Relaxed surfaces of Cr2SSe2 (C2/c)

Miller indices refer to the conventional cell with roughly a = 6.2 Å, b = 10.7 Å, c = 11.4 Å, beta = 90.3°. A slab's termination, or an adsorbate's site, needn't be the most stable one. Unless it was free, the lattice is the bulk crystal's, which may come from another functional.

A (10-2) slab (48 Cr, 24 S and 48 Se atoms), relaxed in r2SCAN+rVV10:
120
Lattice="10.5926 0 0 0 17.0615 0 0 0 25.4339" pbc="T T F"
Se 3.52 4.647 7.098
Se 7.072 13.177 7.098
Se 7.028 4.385 7.153
Se 3.565 12.916 7.153
S 0.105 4.62 7.343
S 10.488 13.151 7.343
Se 3.582 8.029 7.459
Se 7.01 16.56 7.459
Cr 8.911 6.074 7.659
Cr 5.313 6.243 7.735
Cr 1.73 6.307 7.72
Se 7.193 7.882 7.699
Cr 1.682 14.604 7.659
Cr 5.28 14.774 7.735
Cr 8.862 14.838 7.72
Se 3.399 16.413 7.699
Cr 6.928 1.907 7.795
S 10.482 7.793 7.821
Cr 3.665 10.438 7.795
S 0.111 16.324 7.821
Se 8.893 2.143 9.176
Se 1.741 2.185 9.209
Se 1.7 10.674 9.176
Se 8.851 10.716 9.209
S 5.352 2.308 9.408
S 5.241 10.839 9.408
Cr 3.569 3.922 9.51
Cr 8.895 8.2 9.539
Cr 7.023 12.452 9.51
Cr 1.698 16.731 9.539
Cr 10.591 3.952 9.612
Cr 0.002 12.483 9.612
Cr 7.083 3.986 9.672
Cr 3.509 12.517 9.672
S 5.294 5.557 9.933
S 5.299 14.088 9.933
Se 1.792 5.679 10.041
Se 8.801 14.209 10.041
Se 8.863 5.697 10.051
Se 1.729 14.227 10.051
Se 3.587 8.396 11.301
Se 7.065 8.434 11.286
Se 7.006 16.927 11.301
Se 3.527 16.964 11.286
S 0.089 0.008 11.403
S 10.504 8.539 11.403
Cr 8.865 1.535 11.615
Cr 1.728 10.066 11.615
Cr 5.285 1.62 11.723
Cr 1.769 1.7 11.709
Cr 3.684 5.916 11.714
Cr 5.308 10.151 11.723
Cr 8.823 10.231 11.709
Cr 6.908 14.447 11.714
S 10.533 3.244 11.935
S 0.06 11.774 11.935
Se 3.589 3.415 12.018
Se 7.004 11.946 12.018
Se 7.097 3.348 12.068
Se 3.496 11.878 12.068
Se 8.885 6.095 13.416
Se 1.801 6.162 13.366
Se 1.708 14.625 13.416
Se 8.792 14.693 13.366
S 5.236 6.266 13.499
S 5.356 14.797 13.499
Cr 8.981 3.594 13.72
Cr 7.066 7.809 13.725
Cr 10.581 7.889 13.711
Cr 1.612 12.124 13.72
Cr 3.527 16.34 13.725
Cr 0.012 16.42 13.711
Cr 3.569 7.974 13.819
Cr 7.024 16.505 13.819
S 5.207 0.971 14.031
S 5.385 9.502 14.031
Se 1.769 1.076 14.148
Se 8.883 1.113 14.133
Se 1.709 9.644 14.133
Se 8.824 9.607 14.148
Se 3.567 3.813 15.383
Se 7.088 3.831 15.393
Se 7.026 12.344 15.383
Se 3.505 12.362 15.393
S 10.59 3.953 15.501
S 0.003 12.484 15.501
Cr 1.787 5.524 15.762
Cr 5.294 5.558 15.822
Cr 5.299 14.089 15.822
Cr 8.806 14.054 15.762
Cr 3.599 1.309 15.895
Cr 8.865 5.588 15.924
Cr 6.994 9.84 15.895
Cr 1.727 14.119 15.924
S 0.055 7.202 16.026
S 10.538 15.732 16.026
Se 7.037 7.325 16.225
Se 3.555 15.855 16.225
Se 3.596 7.367 16.258
Se 6.996 15.897 16.258
S 5.185 1.716 17.613
Cr 1.631 7.603 17.639
S 5.408 10.247 17.613
Cr 8.961 16.134 17.639
Se 1.897 1.627 17.735
Cr 7.026 3.203 17.714
Cr 0.016 3.267 17.699
Se 8.696 10.158 17.735
Cr 3.566 11.734 17.714
Cr 10.576 11.797 17.699
Cr 3.614 3.436 17.775
Cr 6.979 11.967 17.775
Se 8.878 1.481 17.975
Se 1.714 10.011 17.975
S 5.401 4.89 18.091
S 5.192 13.421 18.091
Se 8.816 4.863 18.336
Se 1.732 5.125 18.281
Se 1.776 13.394 18.336
Se 8.861 13.655 18.281

A (001) slab (16 Cr, 8 S and 16 Se atoms), relaxed in r2SCAN+rVV10:
40
Lattice="6.1898 0 0 0 10.5926 0 0 0 25.7115" pbc="T T F"
Cr 3.233 8.959 7.505
Se 0.992 1.793 8.537
Se 4.14 3.573 8.535
Se 4.138 6.979 8.456
Se 1.039 8.847 8.476
S 1.068 5.239 8.75
S 4.178 10.591 8.768
Cr 3.046 1.819 9.937
Cr 0.053 7.001 9.914
Cr 0.065 0.039 10.026
Cr 6.152 3.551 10.004
Cr 3.056 5.254 10.021
Cr 3.08 8.846 10.143
S 2.081 0.038 11.312
S 5.163 5.365 11.276
Se 5.137 1.735 11.444
Se 2.029 3.518 11.482
Se 2.031 7.024 11.487
Se 5.164 8.814 11.451
Cr 3.065 1.641 12.854
Cr 6.077 6.937 12.856
Se 0.922 1.728 14.224
Se 0.922 8.815 14.228
Se 3.977 3.519 14.259
Se 4.005 7.032 14.266
S 3.979 0.07 14.435
S 0.871 5.334 14.398
Cr 6.061 3.55 15.567
Cr 2.887 5.336 15.683
Cr 2.989 8.848 15.707
Cr 6.086 10.551 15.689
Cr 2.9 1.705 15.797
Cr 6.095 7.116 15.773
S 4.964 5.296 16.942
S 1.884 10.536 16.961
Se 1.913 3.552 17.234
Se 1.959 7.089 17.173
Se 5.001 8.87 17.175
Se 5.005 1.683 17.255
Cr 5.908 3.664 18.205

A (100) slab (32 Cr, 16 S and 32 Se atoms), relaxed in r2SCAN+rVV10:
80
Lattice="10.5926 0 0 0 11.4351 0 0 0 25.6259" pbc="T T F"
Se 7.049 1.178 6.995
Se 3.544 6.895 6.995
Se 3.373 1.089 7.138
Se 7.22 6.807 7.138
S 0.089 1.115 7.266
S 10.504 6.832 7.266
Cr 5.372 0.028 8.231
Cr 8.778 0.03 8.239
Cr 1.815 5.748 8.239
Cr 5.221 5.746 8.231
Cr 1.674 2.507 8.323
Cr 8.927 5.435 8.296
Cr 8.919 8.224 8.323
Cr 1.665 11.153 8.296
Se 3.523 4.055 9.068
Se 7.07 9.773 9.068
Se 6.989 4.05 9.152
S 0.151 4.186 9.161
Se 3.604 9.767 9.152
S 10.442 9.904 9.161
Se 1.721 1.125 10.307
S 5.358 1.056 10.299
Se 8.828 1.237 10.313
S 5.235 6.773 10.299
Se 8.871 6.843 10.307
Se 1.765 6.955 10.313
Cr 6.932 2.614 11.234
Cr 3.528 5.344 11.246
Cr 3.661 8.332 11.234
Cr 7.064 11.061 11.246
Cr 0.058 5.391 11.291
Cr 7.012 5.495 11.253
Cr 10.534 11.109 11.291
Cr 3.581 11.212 11.253
Se 8.819 3.956 12.239
S 5.328 4.118 12.249
Se 1.774 9.673 12.239
S 5.264 9.836 12.249
Se 1.742 3.909 12.311
Se 8.851 9.627 12.311
Se 7.038 1.113 13.315
Se 3.554 6.83 13.315
S 0.032 0.904 13.377
Se 3.522 1.066 13.387
S 10.561 6.622 13.377
Se 7.07 6.784 13.387
Cr 5.238 5.348 14.336
Cr 5.355 11.066 14.336
Cr 1.635 2.408 14.392
Cr 8.877 5.245 14.374
Cr 1.768 5.396 14.38
Cr 8.957 8.126 14.392
Cr 1.716 10.963 14.374
Cr 8.825 11.113 14.38
Se 3.532 3.785 15.313
Se 7.018 3.897 15.319
S 0.062 3.966 15.327
Se 7.061 9.502 15.313
Se 3.575 9.615 15.319
S 10.531 9.684 15.327
S 5.447 0.836 16.465
Se 1.692 0.972 16.474
S 5.146 6.553 16.465
Se 8.901 6.69 16.474
Se 8.819 0.966 16.558
Se 1.773 6.684 16.558
Cr 6.97 2.515 17.303
Cr 6.962 5.304 17.33
Cr 3.623 8.233 17.303
Cr 3.631 11.021 17.33
Cr 0.075 4.994 17.395
Cr 3.482 4.992 17.387
Cr 7.111 10.709 17.387
Cr 10.517 10.711 17.395
S 5.385 3.907 18.36
S 5.207 9.625 18.36
Se 8.669 3.932 18.488
Se 1.923 9.65 18.488
Se 1.753 3.844 18.631
Se 8.84 9.561 18.631

A (021) slab (48 Cr, 24 S and 48 Se atoms), relaxed in r2SCAN+rVV10:
120
Lattice="6.1898 0 0 0.5717 25.1976 0 0 0 29.8952" pbc="T T F"
S 4.317 0.932 7.209
Se 1.546 20.153 7.688
Se 4.406 7.517 7.756
Cr 6.178 0.187 8.067
S 2.57 24.126 8.372
Se 5.191 18.182 8.631
Se 1.095 2.23 8.703
Se 4.327 14.76 8.727
Se 1.859 5.599 8.762
Cr 3.337 19.61 8.921
Cr 6.198 7.045 9.011
Cr 3.167 0.832 9.222
Se 2.075 12.161 9.555
Cr 6.337 13.677 9.562
S 4.566 21.321 9.627
S 1.276 8.743 9.715
Cr 0.138 4.196 9.971
Cr 3.285 7.392 10.05
Cr 3.573 16.774 9.953
Cr 6.599 19.974 9.96
Se 5.69 24.579 10.036
Se 4.172 2.892 10.337
Se 1.323 15.597 10.388
Cr 3.478 23.393 10.395
Cr 0.325 10.773 10.586
S 5.267 6.209 10.829
S 2.416 18.803 10.752
Cr 3.256 14.029 10.905
Cr 6.187 1.491 10.972
Se 1.463 22.014 11.022
Se 4.34 9.467 11.061
Se 2.048 0.218 11.534
Se 5.325 12.749 11.55
Cr 3.482 20.73 11.799
Cr 6.345 8.155 11.884
S 1.086 3.367 12.011
S 4.404 15.911 11.994
Se 2.241 6.863 12.342
Se 5.579 19.446 12.284
Cr 3.117 2.251 12.542
Cr 6.443 14.823 12.549
Se 4.515 22.848 12.693
Se 1.233 10.243 12.825
S 5.178 1.126 13.122
S 2.328 13.686 13.138
Cr 3.307 8.982 13.337
Cr 6.593 21.587 13.275
Se 4.145 4.308 13.55
Se 1.313 16.886 13.537
Se 2.43 20.204 13.976
Cr 6.232 3.046 14.117
Se 5.306 7.595 14.059
Cr 3.395 15.62 14.112
S 1.413 23.43 14.444
S 4.304 10.829 14.517
Cr 6.532 18.949 14.634
Se 2.036 1.608 14.711
Cr 3.173 6.347 14.672
Se 5.417 14.216 14.729
Cr 3.486 22.247 14.892
Cr 6.37 9.63 15.003
Cr 6.111 0.332 15.223
Se 1.058 5.071 15.184
Se 4.439 17.661 15.166
Cr 3.324 12.929 15.26
S 5.552 21.048 15.377
S 2.253 8.447 15.451
Cr 3.052 3.634 15.778
Cr 6.461 16.258 15.782
Se 4.55 24.282 15.835
Se 1.236 11.673 15.918
Se 5.14 2.372 16.345
Se 2.353 14.991 16.357
Cr 3.263 10.29 16.619
Cr 6.549 22.895 16.557
S 4.106 5.554 16.772
S 1.338 18.192 16.756
Se 2.433 21.634 17.07
Se 5.341 9.03 17.202
Cr 3.413 17.054 17.345
Cr 6.167 4.429 17.353
Se 4.277 12.431 17.61
Se 1.425 25.014 17.553
S 2.008 3.312 17.884
S 5.452 15.966 17.9
Cr 3.511 23.722 18.01
Cr 6.374 11.147 18.095
Se 4.531 19.129 18.344
Se 1.047 6.462 18.36
Se 5.516 22.41 18.834
Cr 3.097 5.189 18.922
Se 2.203 9.863 18.873
Cr 0.41 17.848 18.989
S 4.017 0.47 19.066
S 1.251 13.074 19.142
Cr 3.341 21.104 19.308
Cr 6.378 8.484 19.499
Se 2.343 16.28 19.507
Se 5.112 3.788 19.557
Cr 6.571 24.485 19.845
Cr 2.957 2.484 19.923
Se 4.166 7.298 19.858
Cr 3.257 11.903 19.934
Cr 6.283 15.103 19.941
S 2.39 23.134 20.179
S 5.29 10.556 20.268
Cr 3.519 18.201 20.332
Se 1.591 19.717 20.34
Cr 6.117 5.848 20.673
Cr 3.658 24.832 20.883
Cr 0.329 12.267 20.973
Se 1.235 1.08 21.132
Se 2 4.45 21.191
Se 5.529 17.117 21.167
Se 4.665 13.695 21.263
S 1.097 7.752 21.522
Cr 3.106 6.493 21.828
Se 5.45 24.36 22.139
Se 2.12 11.725 22.206
S 4.968 5.748 22.685
